Relaxed surfaces of ZnMgLi2P2 (P-4m2)

Miller indices refer to the conventional cell with roughly a = 4.2 Å, c = 5.9 Å. A slab's termination, or an adsorbate's site, needn't be the most stable one. Unless it was free, the lattice is the bulk crystal's, which may come from another functional.

A (101) slab (10 Li, 5 Mg, 10 P and 5 Zn atoms), relaxed in r2SCAN with the first 12 atoms held:
30
Lattice="4.137 0 0 0 7.1682 0 0 0 29.5233" pbc="T T F"
P 0 0.05 11.416
Li 2.069 1.199 12.228
Li 0 4.783 12.228
Zn 0 0.005 13.917
Mg 2.069 3.589 13.917
P 2.069 1.155 14.729
P 0 4.83 14.794
Li 0 2.396 15.606
Li 2.069 5.98 15.606
Mg 2.069 1.202 17.296
Zn 0 4.786 17.296
P 2.069 5.935 18.108
Mg 2.069 1.207 7.172
Zn 0 4.79 7.658
P 2.069 5.953 7.842
P 0 2.428 7.887
Li 0 0.097 8.924
Li 2.069 3.514 8.858
Mg 2.069 5.988 10.525
Zn 0 2.378 10.609
P 2.069 3.539 11.276
P 0 2.457 18.097
Li 0 0.036 19.049
Li 2.069 3.576 19.042
Mg 2.069 5.988 20.728
Zn 0 2.398 20.757
P 2.069 3.548 21.526
P 0 0.067 21.553
Li 2.069 1.239 22.389
Li 0 4.74 22.419

A (100) slab (16 Li, 8 Mg, 16 P and 8 Zn atoms), relaxed in r2SCAN:
48
Lattice="4.137 0 0 0 11.7078 0 0 0 30.8681" pbc="T T F"
Li 2.069 5.921 7.084
P 0 4.438 7.15
Mg 2.069 3.104 7.304
Li 0 8.602 9.007
P 2.069 7.251 9.146
P 2.069 1.368 9.191
Li 0 3.055 9.236
Zn 0 5.828 9.17
Zn 0 0.318 9.706
Li 2.069 5.837 11.216
Mg 2.069 8.715 11.186
Mg 2.069 2.914 11.323
P 0 4.415 11.332
P 0 10.265 11.274
Li 2.069 11.624 11.412
Zn 0 5.836 13.336
P 2.069 7.255 13.327
Li 0 8.754 13.34
P 2.069 1.383 13.392
Li 0 2.91 13.382
Zn 0 11.692 13.421
P 0 4.426 15.436
Li 2.069 5.833 15.387
Mg 2.069 8.76 15.402
P 0 10.28 15.432
Mg 2.069 2.906 15.466
Li 2.069 11.687 15.481
Zn 0 5.838 17.448
P 2.069 1.401 17.541
Li 0 2.9 17.528
P 2.069 7.237 17.477
Li 0 8.764 17.486
Zn 0 11.69 17.532
Li 2.069 5.771 19.456
Mg 2.069 8.767 19.545
P 0 10.269 19.536
P 0 4.411 19.594
Mg 2.069 2.861 19.682
Li 2.069 11.691 19.652
Zn 0 6.172 21.162
Li 0 8.909 21.632
P 2.069 1.397 21.722
P 2.069 7.222 21.677
Zn 0 11.682 21.698
Li 0 2.749 21.861
Mg 2.069 8.958 23.564
P 0 10.292 23.718
Li 2.069 0.067 23.784

A (201) slab (12 Li, 6 Mg, 12 P and 6 Zn atoms), relaxed in r2SCAN with the first 14 atoms held:
36
Lattice="4.137 0 0 0 12.4173 0 0 0 26.022" pbc="T T F"
Li 2.069 4.83 11.061
Zn 0 11.039 11.061
P 2.069 12.366 11.53
Li 0 1.381 12.036
Mg 2.069 7.59 12.036
P 0 9.023 12.542
Zn 0 4.141 13.011
Li 2.069 10.35 13.011
P 2.069 5.468 13.48
Mg 2.069 0.692 13.986
Li 0 6.901 13.986
P 0 2.125 14.492
Li 2.069 3.452 14.961
Zn 0 9.661 14.961
P 2.069 1.307 7.523
Zn 0 0.143 7.607
Li 0 2.786 7.842
Mg 2.069 9.037 8.207
P 0 10.366 8.555
Li 2.069 11.73 9.137
P 2.069 6.867 9.454
Zn 0 5.674 9.557
Mg 2.069 2.062 9.964
Li 0 8.4 10.144
P 0 3.517 10.453
P 2.069 10.997 15.457
Li 0 0.05 15.952
Mg 2.069 6.225 15.973
P 0 7.669 16.368
Li 2.069 8.903 16.798
Zn 0 2.839 16.982
P 2.069 4.155 17.398
Mg 2.069 12.116 17.793
Li 0 5.493 17.925
P 0 0.859 18.395
Li 2.069 2.26 18.952

A (112) slab (10 Li, 5 Mg, 10 P and 5 Zn atoms), relaxed in r2SCAN:
30
Lattice="5.8507 0 0 0 8.2764 0 0 0 22.6758" pbc="T T F"
Li 5.835 6.196 6.972
Li 0.058 2.111 7.144
P 1.52 8.23 7.126
P 1.43 4.189 7.223
Mg 2.743 2.084 7.424
Zn 2.566 6.204 7.683
Zn 0.082 4.136 9.237
P 4.435 6.167 9.201
Mg 0.082 8.273 9.205
Li 2.997 0.023 9.301
P 4.446 2.113 9.277
Li 2.977 4.124 9.308
Li 0.035 2.073 11.338
Zn 2.926 2.073 11.338
P 1.49 4.105 11.312
Li 0.028 6.211 11.338
Mg 2.961 6.211 11.338
P 1.49 0.04 11.364
Zn 0.082 0.009 13.439
Li 2.977 0.021 13.368
P 4.446 2.033 13.399
Li 2.997 4.122 13.374
Mg 0.082 4.149 13.47
P 4.435 6.255 13.475
Zn 2.566 6.218 14.993
Mg 2.743 2.061 15.252
Li 0.058 2.034 15.532
P 1.43 8.232 15.453
P 1.52 4.192 15.55
Li 5.835 6.225 15.704
